Relaxed structures: Fm-3m ScN(100) on P63mc ZnO(10-10)

5 cells of ScN(100) on 3 of ZnO(10-10), with [011] along [1-210]; the film is strained by +1.5% and −2.0% in the plane and +0.4% along its normal. The learned potential PET-MAD placed the film on the substrate, for up to three pairs of terminations. DFT then relaxed up to 6 Å on each side of the interface, with the rest of the substrate held and the rest of the film rigid, and the same atoms of each slab alone.

The strained slab of Fm-3m ScN(100) alone (50 N and 50 Sc atoms), relaxed in r2SCAN+rVV10:
100
Lattice="3.232 0 0 0 15.6056 0 0 0 33.6" pbc="T T F"
N 2.436 1.322 6.718
Sc 0.82 2.881 6.724
N 2.436 4.443 6.718
Sc 0.82 6.002 6.724
N 2.436 7.564 6.718
Sc 0.82 9.123 6.724
N 2.436 10.685 6.718
Sc 0.82 12.244 6.724
N 2.436 13.806 6.718
Sc 0.82 15.366 6.724
Sc 2.436 1.321 8.908
N 0.82 2.881 8.901
Sc 2.436 4.442 8.908
N 0.82 6.003 8.901
Sc 2.436 7.563 8.908
N 0.82 9.124 8.901
Sc 2.436 10.684 8.908
N 0.82 12.245 8.901
Sc 2.436 13.805 8.908
N 0.82 15.366 8.901
N 2.436 1.321 11.153
Sc 0.82 2.881 11.154
N 2.436 4.442 11.154
Sc 0.82 6.002 11.154
N 2.436 7.563 11.154
Sc 0.82 9.124 11.154
N 2.436 10.684 11.154
Sc 0.82 12.245 11.154
N 2.436 13.806 11.154
Sc 0.82 15.366 11.154
Sc 2.436 1.321 13.391
N 0.82 2.881 13.391
Sc 2.436 4.442 13.391
N 0.82 6.003 13.391
Sc 2.436 7.563 13.391
N 0.82 9.124 13.391
Sc 2.436 10.684 13.391
N 0.82 12.245 13.391
Sc 2.436 13.805 13.391
N 0.82 15.366 13.391
N 2.436 1.321 15.651
Sc 0.82 2.881 15.651
N 2.436 4.442 15.651
Sc 0.82 6.003 15.651
N 2.436 7.563 15.651
Sc 0.82 9.124 15.651
N 2.436 10.684 15.651
Sc 0.82 12.245 15.651
N 2.436 13.805 15.651
Sc 0.82 15.366 15.651
Sc 2.436 1.321 17.91
N 0.82 2.881 17.91
Sc 2.436 4.442 17.91
N 0.82 6.003 17.91
Sc 2.436 7.563 17.91
N 0.82 9.124 17.91
Sc 2.436 10.684 17.91
N 0.82 12.245 17.91
Sc 2.436 13.805 17.91
N 0.82 15.366 17.91
N 2.436 1.321 20.17
Sc 0.82 2.881 20.17
N 2.436 4.442 20.17
Sc 0.82 6.003 20.17
N 2.436 7.563 20.17
Sc 0.82 9.124 20.17
N 2.436 10.684 20.17
Sc 0.82 12.245 20.17
N 2.436 13.805 20.17
Sc 0.82 15.366 20.17
Sc 2.436 1.321 22.429
N 0.82 2.881 22.429
Sc 2.436 4.442 22.429
N 0.82 6.003 22.429
Sc 2.436 7.563 22.429
N 0.82 9.124 22.429
Sc 2.436 10.684 22.429
N 0.82 12.245 22.429
Sc 2.436 13.805 22.429
N 0.82 15.366 22.429
Sc 0.822 2.882 24.649
Sc 0.822 6.003 24.649
Sc 0.822 9.124 24.649
Sc 0.822 12.245 24.649
Sc 0.822 15.366 24.649
N 2.435 1.319 24.666
N 2.435 4.441 24.666
N 2.435 7.562 24.666
N 2.435 10.683 24.666
N 2.435 13.804 24.666
Sc 2.436 1.319 26.826
Sc 2.436 4.441 26.826
Sc 2.436 7.562 26.826
Sc 2.436 10.683 26.826
Sc 2.436 13.804 26.826
N 0.82 2.88 26.853
N 0.82 6.001 26.853
N 0.82 9.122 26.853
N 0.82 12.243 26.853
N 0.82 15.364 26.853
